Relaxed structures from a DFT study of these cases:
- tetrakis(dimethylamido)hafnium adsorbed on a full inhibitor layer of ethanol (bound by EtOH → C2H5O* + ½ H2; 5.7 per nm²) on bare Ru(0001)
- the reaction Hf(NMe2)4 → C8H23HfN4* + H* (by C-H scission; Hf(NMe2)4 = tetrakis(dimethylamido)hafnium) at a full inhibitor layer of ethanol (bound by EtOH → C2H5O* + ½ H2; 5.7 per nm²) on bare Ru(0001)
- the reaction [C2H5O]* + Hf(NMe2)4 → NMe2* + [C2H5O]Hf(NMe2)3 (Hf(NMe2)4 = tetrakis(dimethylamido)hafnium) at a full inhibitor layer of ethanol (bound by EtOH → C2H5O* + ½ H2; 5.7 per nm²) on bare Ru(0001)
- the reaction Hf(NMe2)4 → Hf(NMe2)3* + NMe2* (Hf(NMe2)4 = tetrakis(dimethylamido)hafnium) at a full inhibitor layer of ethanol (bound by EtOH → C2H5O* + ½ H2; 5.7 per nm²) on bare Ru(0001)
- tetrakis(dimethylamido)hafnium adsorbed on a full inhibitor layer of ethanol (bound by EtOH → C2H5O* + ½ H2; 5.7 per nm²), less one molecule per cell, on bare Ru(0001)
- the reaction Hf(NMe2)4 → C8H23HfN4* + H* (by C-H scission; Hf(NMe2)4 = tetrakis(dimethylamido)hafnium) at a full inhibitor layer of ethanol (bound by EtOH → C2H5O* + ½ H2; 5.7 per nm²), less one molecule per cell, on bare Ru(0001)
- the reaction Hf(NMe2)4 → Hf(NMe2)3* + NMe2* (Hf(NMe2)4 = tetrakis(dimethylamido)hafnium) at a full inhibitor layer of ethanol (bound by EtOH → C2H5O* + ½ H2; 5.7 per nm²), less one molecule per cell, on bare Ru(0001)
- the reaction [C2H5O]* + Hf(NMe2)4 → NMe2* + [C2H5O]Hf(NMe2)3 (Hf(NMe2)4 = tetrakis(dimethylamido)hafnium) at a full inhibitor layer of ethanol (bound by EtOH → C2H5O* + ½ H2; 5.7 per nm²), less one molecule per cell, on bare Ru(0001)

They can include metastable forms and reference structures, such as a clean host or a free molecule. Learned potentials proposed many of the starting structures, and made any amorphous part.

A slab (C18H45O9Ru100), relaxed in r2SCAN+rVV10 with the first 50 atoms held:
172
Lattice="13.485 0 0 -6.7425 11.6784 0 0 0 25" pbc="T T F"
Ru 0 1.557 6
Ru 2.697 1.557 6
Ru 5.394 1.557 6
Ru 8.091 1.557 6
Ru 10.788 1.557 6
Ru -1.349 3.893 6
Ru 1.348 3.893 6
Ru 4.045 3.893 6
Ru 6.742 3.893 6
Ru 9.439 3.893 6
Ru -2.697 6.229 6
Ru 0 6.229 6
Ru 2.697 6.229 6
Ru 5.394 6.229 6
Ru 8.091 6.229 6
Ru -4.046 8.564 6
Ru -1.349 8.564 6
Ru 1.348 8.564 6
Ru 4.045 8.564 6
Ru 6.742 8.564 6
Ru -5.394 10.9 6
Ru -2.697 10.9 6
Ru 0 10.9 6
Ru 2.697 10.9 6
Ru 5.394 10.9 6
Ru 1.348 0.779 8.126
Ru 4.045 0.779 8.126
Ru 6.742 0.779 8.126
Ru 9.439 0.779 8.126
Ru 12.136 0.779 8.126
Ru 0 3.114 8.126
Ru 2.697 3.114 8.126
Ru 5.394 3.114 8.126
Ru 8.091 3.114 8.126
Ru 10.788 3.114 8.126
Ru -1.349 5.45 8.126
Ru 1.348 5.45 8.126
Ru 4.045 5.45 8.126
Ru 6.742 5.45 8.126
Ru 9.439 5.45 8.126
Ru -2.697 7.786 8.126
Ru 0 7.786 8.126
Ru 2.697 7.786 8.126
Ru 5.394 7.786 8.126
Ru 8.091 7.786 8.126
Ru -4.046 10.121 8.126
Ru -1.349 10.121 8.126
Ru 1.348 10.121 8.126
Ru 4.045 10.121 8.126
Ru 6.742 10.121 8.126
Ru 0.008 1.559 10.238
Ru -1.353 3.902 10.237
Ru 4.052 3.894 10.222
Ru -0.002 6.225 10.219
Ru 8.109 6.233 10.235
Ru -4.047 8.551 10.242
Ru -1.341 8.573 10.239
Ru 6.744 8.563 10.224
Ru -2.68 10.915 10.248
Ru -0.013 10.898 10.25
Ru 2.707 10.896 10.247
Ru 2.695 1.564 10.268
Ru 5.39 1.559 10.264
Ru 8.087 1.562 10.251
Ru 10.777 1.555 10.27
Ru 1.362 3.886 10.289
Ru 6.733 3.878 10.253
Ru 9.44 3.904 10.259
Ru -2.698 6.214 10.265
Ru 2.707 6.228 10.274
Ru 5.379 6.226 10.276
Ru 1.351 8.571 10.269
Ru 4.05 8.574 10.267
Ru -5.404 10.908 10.264
Ru 5.399 10.892 10.297
Ru 1.351 0.755 12.312
Ru 4.035 0.759 12.294
Ru 6.742 0.757 12.311
Ru 9.382 0.77 12.304
Ru 12.115 0.821 12.3
Ru -0.032 3.113 12.309
Ru 2.723 3.112 12.327
Ru 5.385 3.114 12.325
Ru 8.091 3.098 12.276
Ru 10.833 3.106 12.302
Ru 4.052 5.436 12.329
Ru 6.819 5.425 12.3
Ru -1.328 5.47 12.298
Ru 1.307 5.472 12.31
Ru 9.403 5.467 12.326
Ru -2.68 7.833 12.295
Ru 0.015 7.758 12.286
Ru 2.741 7.764 12.303
Ru 5.388 7.779 12.3
Ru 8.071 7.797 12.273
Ru -4.019 10.151 12.266
Ru 1.324 10.153 12.295
Ru -1.392 10.065 12.351
Ru 4.006 10.109 12.373
Ru 6.772 10.128 12.425
O -0.079 6.215 13.845
O 6.711 8.458 13.823
O 8.001 0.012 13.881
O -1.404 2.505 13.908
O 4.104 3.963 13.859
O -6.544 11.656 13.9
O 8.156 5.542 14.026
O -2.045 8.883 14.06
H -3.861 9.896 14.393
O 4.054 10.121 14.369
H 3.323 8.217 14.718
H 8.86 3.755 14.807
H 2.138 9.504 14.832
C -3.038 9.352 14.94
H 6.061 1.348 15.112
H 9.786 1.84 15.091
C 8.394 4.696 15.139
C 3.19 9.273 15.059
H 2.405 0.888 15.173
C 4.312 4.272 15.242
C 11.756 2.657 15.284
C -0.241 6.163 15.259
H 6.477 6.283 15.318
H 4.93 7.129 15.347
C 6.64 8.408 15.251
C -6.221 11.564 15.28
C 0.965 11.66 15.276
H 1.035 1.969 15.353
H 5.39 4.375 15.39
H 3.848 5.244 15.437
H -3.527 8.487 15.411
H 11.011 0.64 15.475
H -2.067 3.687 15.45
H -1.255 6.512 15.486
H -5.726 10.609 15.473
H 0.361 10.764 15.465
H -2.041 11.173 15.464
H 7.58 2.111 15.583
H 7.437 4.439 15.611
H -0.149 5.115 15.567
H -3.269 5.71 15.618
H 0.657 8.069 15.624
H 7.667 8.457 15.632
H 6.086 9.29 15.576
C 1.442 1.009 15.674
C 6.965 1.22 15.716
C 10.689 1.664 15.681
H 1.794 6.71 15.678
C 5.957 7.15 15.712
H 1.91 11.56 15.815
H 6.324 11.578 15.846
H 4.12 2.235 15.904
H -0.819 2.502 15.875
C 0.783 7.032 15.941
C -2.461 10.298 15.967
H 2.647 3.205 16.058
C 3.731 3.223 16.149
C 9.296 5.408 16.125
H 8.807 6.306 16.511
H -1.669 9.799 16.53
C 3.412 9.36 16.563
H 10.443 1.764 16.743
H -3.233 10.632 16.665
H 1.601 1.025 16.756
H 6.687 1.14 16.771
H 5.945 7.102 16.805
H 4.407 9.018 16.843
H 3.307 10.395 16.897
H 9.551 4.758 16.966
H 0.668 6.977 17.026
H 2.677 8.752 17.094
H 3.99 3.451 17.186

A slab (C18H45O9Ru100), relaxed in r2SCAN+rVV10 with the first 50 atoms held:
172
Lattice="13.485 0 0 -6.7425 11.6784 0 0 0 25" pbc="T T F"
Ru 0 1.557 6
Ru 2.697 1.557 6
Ru 5.394 1.557 6
Ru 8.091 1.557 6
Ru 10.788 1.557 6
Ru -1.349 3.893 6
Ru 1.348 3.893 6
Ru 4.045 3.893 6
Ru 6.742 3.893 6
Ru 9.439 3.893 6
Ru -2.697 6.229 6
Ru 0 6.229 6
Ru 2.697 6.229 6
Ru 5.394 6.229 6
Ru 8.091 6.229 6
Ru -4.046 8.564 6
Ru -1.349 8.564 6
Ru 1.348 8.564 6
Ru 4.045 8.564 6
Ru 6.742 8.564 6
Ru -5.394 10.9 6
Ru -2.697 10.9 6
Ru 0 10.9 6
Ru 2.697 10.9 6
Ru 5.394 10.9 6
Ru 1.348 0.779 8.126
Ru 4.045 0.779 8.126
Ru 6.742 0.779 8.126
Ru 9.439 0.779 8.126
Ru 12.136 0.779 8.126
Ru 0 3.114 8.126
Ru 2.697 3.114 8.126
Ru 5.394 3.114 8.126
Ru 8.091 3.114 8.126
Ru 10.788 3.114 8.126
Ru -1.349 5.45 8.126
Ru 1.348 5.45 8.126
Ru 4.045 5.45 8.126
Ru 6.742 5.45 8.126
Ru 9.439 5.45 8.126
Ru -2.697 7.786 8.126
Ru 0 7.786 8.126
Ru 2.697 7.786 8.126
Ru 5.394 7.786 8.126
Ru 8.091 7.786 8.126
Ru -4.046 10.121 8.126
Ru -1.349 10.121 8.126
Ru 1.348 10.121 8.126
Ru 4.045 10.121 8.126
Ru 6.742 10.121 8.126
Ru 0.02 1.556 10.247
Ru 2.694 1.552 10.242
Ru 8.094 1.576 10.247
Ru 10.78 1.556 10.245
Ru -1.334 3.904 10.246
Ru 4.047 3.902 10.247
Ru -2.692 6.238 10.239
Ru -0.001 6.219 10.238
Ru 2.703 6.226 10.247
Ru 5.386 6.226 10.249
Ru 8.095 6.239 10.239
Ru 6.749 8.566 10.245
Ru -0.01 10.891 10.238
Ru 5.394 1.557 10.251
Ru 1.351 3.894 10.273
Ru 6.753 3.884 10.296
Ru 9.432 3.886 10.265
Ru -4.036 8.568 10.274
Ru -1.351 8.57 10.269
Ru 1.354 8.569 10.251
Ru 4.047 8.578 10.293
Ru -5.377 10.907 10.257
Ru -2.695 10.9 10.261
Ru 2.717 10.892 10.25
Ru 5.386 10.896 10.266
Ru 1.348 0.745 12.342
Ru 6.776 0.733 12.284
Ru 4.056 0.799 12.314
Ru 9.41 0.763 12.292
Ru 12.13 0.834 12.279
Ru -0.029 3.123 12.302
Ru 2.736 3.109 12.298
Ru 5.35 3.105 12.304
Ru 10.835 3.103 12.291
Ru 4.042 5.45 12.285
Ru 9.446 5.445 12.273
Ru -1.396 5.505 12.317
Ru 1.363 5.488 12.305
Ru 6.721 5.481 12.297
Ru 5.442 7.743 12.295
Ru 0.052 7.787 12.293
Ru 2.682 7.756 12.305
Ru 8.058 7.789 12.312
Ru -4.006 10.097 12.295
Ru -1.372 10.121 12.3
Ru 6.777 10.137 12.294
Ru 1.329 10.171 12.295
Ru 8.102 3.129 12.366
Ru -2.663 7.765 12.368
Ru 4.074 10.127 12.371
O -1.304 2.372 13.845
O 3.974 2.292 13.881
O 1.278 6.937 13.888
O 6.736 7.073 13.889
O 1.306 11.663 13.857
O -2.013 6.539 14.061
H 7.301 10.267 14.208
O 1.27 0.573 14.327
O 8.233 3.261 14.335
H 9.509 5.765 14.319
O 4.231 10.208 14.344
H 6.367 4.005 14.821
C -3.015 5.971 14.878
H 3.912 8.244 14.891
C -6.132 11.185 14.906
H 2.502 9.271 14.956
H 6.573 2.283 15.064
H 6.301 11.407 15.137
H 5.709 0.283 15.171
C 7.097 3.246 15.154
H 1.945 3.5 15.176
H -2.683 4.993 15.247
C 3.585 9.263 15.152
H -0.548 10.267 15.177
C 3.703 2.275 15.287
C -1.257 2.428 15.271
H 0.502 5.695 15.321
H 4.651 6.4 15.313
C 1.086 6.621 15.269
C 6.538 7.425 15.259
H 6.185 8.462 15.28
C 1.098 11.65 15.268
H 3.449 4.409 15.404
H 10.915 0.75 15.503
H 3.138 1.365 15.499
H 10.098 2.325 15.484
H -0.572 7.949 15.486
H 8.079 0.97 15.64
H -0.339 1.92 15.584
H -1.173 3.484 15.556
H -3.697 7.869 15.607
C -0.321 11.251 15.597
C 2.914 3.498 15.686
H 2.074 6.426 15.706
H 1.814 10.953 15.705
C 10.984 1.79 15.837
H 4.661 2.24 15.815
H 7.508 7.386 15.762
H -4.366 10.385 15.842
C 5.547 6.502 15.932
C -3.352 6.914 16.013
C 0.366 7.729 15.999
H 5.97 5.512 16.087
H 0.966 8.637 16.05
C -5.375 10.694 16.129
C 7.494 3.496 16.599
H -2.464 7.094 16.62
C 3.864 9.54 16.62
H 7.6 9.855 16.607
H 7.996 4.462 16.692
H 9.356 6.491 16.652
H -0.468 11.208 16.68
H 2.747 3.511 16.766
H 4.936 9.497 16.824
H 11.005 1.81 16.931
H 5.252 6.907 16.903
H 3.515 10.535 16.906
H -5.294 11.51 16.852
H 8.183 2.727 16.954
H 0.141 7.412 17.022
H 6.615 3.497 17.249
H 3.361 8.802 17.252

A slab (C18H46NO8Ru100), relaxed in r2SCAN+rVV10 with the first 50 atoms held:
173
Lattice="13.485 0 0 -6.7425 11.6784 0 0 0 30" pbc="T T F"
Ru 0 1.557 6
Ru 2.697 1.557 6
Ru 5.394 1.557 6
Ru 8.091 1.557 6
Ru 10.788 1.557 6
Ru -1.349 3.893 6
Ru 1.348 3.893 6
Ru 4.045 3.893 6
Ru 6.742 3.893 6
Ru 9.439 3.893 6
Ru -2.697 6.229 6
Ru 0 6.229 6
Ru 2.697 6.229 6
Ru 5.394 6.229 6
Ru 8.091 6.229 6
Ru -4.046 8.564 6
Ru -1.349 8.564 6
Ru 1.348 8.564 6
Ru 4.045 8.564 6
Ru 6.742 8.564 6
Ru -5.394 10.9 6
Ru -2.697 10.9 6
Ru 0 10.9 6
Ru 2.697 10.9 6
Ru 5.394 10.9 6
Ru 1.348 0.779 8.126
Ru 4.045 0.779 8.126
Ru 6.742 0.779 8.126
Ru 9.439 0.779 8.126
Ru 12.136 0.779 8.126
Ru 0 3.114 8.126
Ru 2.697 3.114 8.126
Ru 5.394 3.114 8.126
Ru 8.091 3.114 8.126
Ru 10.788 3.114 8.126
Ru -1.349 5.45 8.126
Ru 1.348 5.45 8.126
Ru 4.045 5.45 8.126
Ru 6.742 5.45 8.126
Ru 9.439 5.45 8.126
Ru -2.697 7.786 8.126
Ru 0 7.786 8.126
Ru 2.697 7.786 8.126
Ru 5.394 7.786 8.126
Ru 8.091 7.786 8.126
Ru -4.046 10.121 8.126
Ru -1.349 10.121 8.126
Ru 1.348 10.121 8.126
Ru 4.045 10.121 8.126
Ru 6.742 10.121 8.126
Ru 5.387 1.547 10.249
Ru 10.782 1.548 10.236
Ru 0.015 1.552 10.243
Ru 8.097 1.552 10.239
Ru -1.34 3.907 10.243
Ru 9.441 3.894 10.244
Ru -0.004 6.219 10.238
Ru 2.697 6.223 10.244
Ru 8.093 6.231 10.237
Ru 1.345 8.563 10.247
Ru 6.746 8.564 10.249
Ru 2.707 1.547 10.261
Ru 1.358 3.888 10.261
Ru 4.047 3.891 10.256
Ru 6.732 3.891 10.253
Ru -2.693 6.237 10.273
Ru 5.393 6.228 10.256
Ru -4.038 8.548 10.265
Ru -1.349 8.559 10.262
Ru 4.041 8.575 10.293
Ru -5.379 10.911 10.264
Ru -2.7 10.912 10.255
Ru -0.018 10.904 10.252
Ru 2.72 10.903 10.255
Ru 5.381 10.892 10.27
Ru 1.346 0.763 12.35
Ru 6.794 0.794 12.31
Ru 9.367 0.791 12.32
Ru 12.115 0.824 12.276
Ru -0.027 3.118 12.301
Ru 2.7 3.148 12.291
Ru 5.353 3.133 12.283
Ru 10.842 3.106 12.296
Ru 8.101 3.182 12.258
Ru -1.37 5.448 12.293
Ru 4.047 5.396 12.296
Ru 9.474 5.406 12.311
Ru 1.36 5.466 12.323
Ru 2.669 7.749 12.295
Ru 0.033 7.764 12.315
Ru 5.435 7.751 12.288
Ru 8.054 7.804 12.307
Ru -4.057 10.086 12.282
Ru -1.322 10.115 12.29
Ru 1.335 10.112 12.257
Ru 6.763 10.126 12.293
Ru 4.075 0.795 12.436
Ru 6.713 5.423 12.391
Ru -2.691 7.796 12.353
Ru 4.05 10.108 12.39
O -1.33 2.379 13.847
O 8.094 4.462 13.921
O 1.269 6.928 13.887
O 6.711 7.132 13.878
O 8.113 0.844 14.016
O 1.222 0.536 14.333
O -2.813 8.189 14.294
H 7.216 10.256 14.27
N 4.181 0.76 14.377
O 4.169 10.08 14.384
H -1.578 10.58 14.605
H 3.782 2.788 14.742
H 0.864 10.632 14.708
H 6.037 11.531 14.704
H 3.875 8.09 14.841
C -6.39 11.265 14.825
H 9.387 6.694 14.913
H 2.438 9.08 14.893
H 8.312 2.75 15.037
H -3.297 10.556 15.002
C 1.393 11.545 15.047
C 3.511 9.088 15.128
C -2.394 11.177 15.058
C 7.931 3.765 15.165
H 4.616 6.283 15.248
C -3.184 7.216 15.234
H 2.434 11.277 15.233
C 3.799 1.829 15.273
C -1.264 2.516 15.265
H 0.495 5.694 15.326
H -2.401 6.437 15.303
C 1.032 6.648 15.27
C 6.481 7.366 15.265
H -0.666 7.96 15.322
H 6.854 3.665 15.352
H 6.078 8.38 15.363
H -1.329 3.588 15.494
H 10.137 2.104 15.56
H -0.278 2.154 15.577
H 11.172 0.68 15.69
H 2.798 1.646 15.683
C 5.531 6.34 15.844
H 2.008 6.515 15.753
H 7.447 7.335 15.779
C 11.102 1.745 15.923
H 5.98 5.349 15.853
C 0.222 7.745 15.923
H 0.797 8.667 16.026
H 6.509 0.849 16.051
H 4.512 1.907 16.108
H 9.701 4.558 16.09
H -2.146 11.318 16.118
C 7.476 0.409 16.298
C 8.636 4.454 16.307
C -6.093 10.974 16.288
H -5.053 10.676 16.42
H 8.225 5.444 16.506
H -4.22 8.586 16.537
C -3.395 7.872 16.587
C 3.699 9.303 16.621
H 6.742 10.187 16.673
H 8.098 1.181 16.758
H 0.476 0.202 16.873
H 5.263 6.613 16.869
H -0.097 7.428 16.919
H -2.498 8.415 16.891
H 4.754 9.264 16.896
H 3.31 10.276 16.929
H 11.139 1.874 17.008
H 0.58 11.289 17.029
H 8.529 3.852 17.213
H 3.17 8.528 17.183
H -3.626 7.128 17.353

A slab (C24H64HfN4O8Ru100), relaxed in r2SCAN+rVV10 with the first 50 atoms held:
201
Lattice="13.485 0 0 -6.7425 11.6784 0 0 0 30" pbc="T T F"
Ru 0 1.557 6
Ru 2.697 1.557 6
Ru 5.394 1.557 6
Ru 8.091 1.557 6
Ru 10.788 1.557 6
Ru -1.349 3.893 6
Ru 1.348 3.893 6
Ru 4.045 3.893 6
Ru 6.742 3.893 6
Ru 9.439 3.893 6
Ru -2.697 6.229 6
Ru 0 6.229 6
Ru 2.697 6.229 6
Ru 5.394 6.229 6
Ru 8.091 6.229 6
Ru -4.046 8.564 6
Ru -1.349 8.564 6
Ru 1.348 8.564 6
Ru 4.045 8.564 6
Ru 6.742 8.564 6
Ru -5.394 10.9 6
Ru -2.697 10.9 6
Ru 0 10.9 6
Ru 2.697 10.9 6
Ru 5.394 10.9 6
Ru 1.348 0.779 8.126
Ru 4.045 0.779 8.126
Ru 6.742 0.779 8.126
Ru 9.439 0.779 8.126
Ru 12.136 0.779 8.126
Ru 0 3.114 8.126
Ru 2.697 3.114 8.126
Ru 5.394 3.114 8.126
Ru 8.091 3.114 8.126
Ru 10.788 3.114 8.126
Ru -1.349 5.45 8.126
Ru 1.348 5.45 8.126
Ru 4.045 5.45 8.126
Ru 6.742 5.45 8.126
Ru 9.439 5.45 8.126
Ru -2.697 7.786 8.126
Ru 0 7.786 8.126
Ru 2.697 7.786 8.126
Ru 5.394 7.786 8.126
Ru 8.091 7.786 8.126
Ru -4.046 10.121 8.126
Ru -1.349 10.121 8.126
Ru 1.348 10.121 8.126
Ru 4.045 10.121 8.126
Ru 6.742 10.121 8.126
Ru 0.02 1.549 10.241
Ru 2.687 1.556 10.24
Ru 5.396 1.556 10.246
Ru 10.78 1.554 10.247
Ru -1.357 3.905 10.245
Ru 4.052 3.902 10.247
Ru 0.005 6.229 10.226
Ru 8.084 6.229 10.239
Ru -4.045 8.562 10.213
Ru -0.007 10.897 10.242
Ru 8.088 1.563 10.253
Ru 1.356 3.904 10.285
Ru 6.73 3.892 10.268
Ru 9.444 3.891 10.253
Ru -2.689 6.214 10.269
Ru 2.7 6.22 10.275
Ru 5.389 6.221 10.274
Ru -1.33 8.563 10.26
Ru 1.345 8.561 10.281
Ru 4.05 8.572 10.267
Ru 6.733 8.552 10.259
Ru -5.382 10.913 10.262
Ru -2.697 10.903 10.261
Ru 2.715 10.887 10.25
Ru 5.381 10.892 10.268
Ru 1.342 0.737 12.349
Ru 6.777 0.746 12.301
Ru 4.06 0.811 12.298
Ru 9.391 0.768 12.297
Ru 12.118 0.826 12.275
Ru -0.032 3.084 12.285
Ru 2.74 3.108 12.306
Ru 5.366 3.087 12.317
Ru 8.095 3.094 12.283
Ru 10.827 3.101 12.311
Ru 6.803 5.45 12.336
Ru 9.4 5.421 12.31
Ru -1.331 5.466 12.309
Ru 1.351 5.462 12.339
Ru 4.031 5.467 12.311
Ru -2.725 7.808 12.284
Ru -0.011 7.778 12.339
Ru 2.731 7.767 12.303
Ru 5.386 7.755 12.307
Ru 8.118 7.804 12.273
Ru -4.026 10.085 12.289
Ru -1.331 10.114 12.29
Ru 1.32 10.133 12.304
Ru 6.739 10.117 12.287
Ru 4.05 10.095 12.382
O -0.058 6.196 13.838
O -4.029 8.517 13.83
O 8.053 0.105 13.883
O 3.989 2.292 13.872
O -1.323 2.357 13.853
O 8.139 5.429 14.044
O 1.312 0.525 14.331
O 4.107 10.108 14.371
H 7.31 10.25 14.382
H 8.35 3.383 14.46
H 6.125 11.532 14.713
H 6.962 7.16 14.837
H 3.236 8.282 14.812
H 5.389 4.974 14.949
H 5.368 7.945 14.881
H 2.163 9.671 14.911
C -6.304 11.271 14.873
C 8.201 4.371 14.975
C 3.198 9.354 15.117
H 5.745 0.033 15.171
C -3.892 8.393 15.242
H -1.79 8.809 15.223
C 7.856 0.377 15.267
C 3.799 2.205 15.29
C -1.327 2.371 15.277
H 1.707 2.601 15.289
H 3.991 6.004 15.263
C -0.215 6.128 15.256
H 7.787 1.464 15.393
H 10.064 1.985 15.405
H 2.705 4.064 15.387
H 10.275 4.713 15.372
H 11.057 0.529 15.456
H 3.631 1.153 15.54
H 7.246 4.302 15.509
H -1.252 6.402 15.487
H -3.804 7.326 15.466
C 6.181 7.537 15.51
H -2.812 10.23 15.476
H -0.368 1.967 15.612
H -1.393 3.415 15.603
H -0.055 5.085 15.553
H 0.632 8.068 15.59
C 2.61 3.03 15.725
C 4.866 5.533 15.747
H 1.788 6.735 15.728
H -4.812 8.764 15.7
C -2.694 9.171 15.721
H -0.057 10.299 15.672
H 8.738 0.026 15.81
C 10.994 1.566 15.793
H 4.729 2.538 15.766
C -0.14 11.384 15.766
C 9.344 4.598 15.936
C 0.763 7.043 15.945
H 6.586 8.378 16.076
N 5.694 6.514 16.406
C -6.046 11.112 16.364
H 4.481 4.805 16.472
H 9.161 5.505 16.516
H -5.013 10.809 16.548
H 9.448 3.767 16.635
C 3.488 9.476 16.606
H 2.523 3.02 16.817
H -2.568 9.07 16.803
H 6.758 10.382 16.808
H -0.319 11.634 16.816
H 0.537 0.394 16.861
H 10.96 1.589 16.887
H 4.442 9.015 16.865
H 3.527 10.528 16.896
H 0.611 7.019 17.027
H 2.699 8.992 17.188
H 7.565 2.747 17.61
H 5.879 3.283 17.629
H 3.145 6.802 17.744
H 8.576 7.214 17.919
H -5.031 8.963 18.142
C 6.785 3.207 18.24
H 2.372 5.356 18.414
Hf 6.065 6.187 18.38
N 7.18 4.503 18.747
C 2.987 6.236 18.663
C 8.327 7.997 18.651
H 9.224 4.002 19.003
H 6.57 2.499 19.056
N 4.253 5.856 19.249
N 6.979 7.819 19.154
H 2.391 6.864 19.345
H -4.404 7.939 19.452
C 8.368 4.408 19.566
H 6.628 9.849 19.617
H 8.656 5.391 19.947
C 6.596 8.854 20.085
H 3.485 4.15 20.241
H 8.212 3.747 20.432
C 4.072 5.059 20.445
H 5.581 8.681 20.445
H 5.037 4.747 20.853
H 7.267 8.885 20.956
H 3.54 5.619 21.228
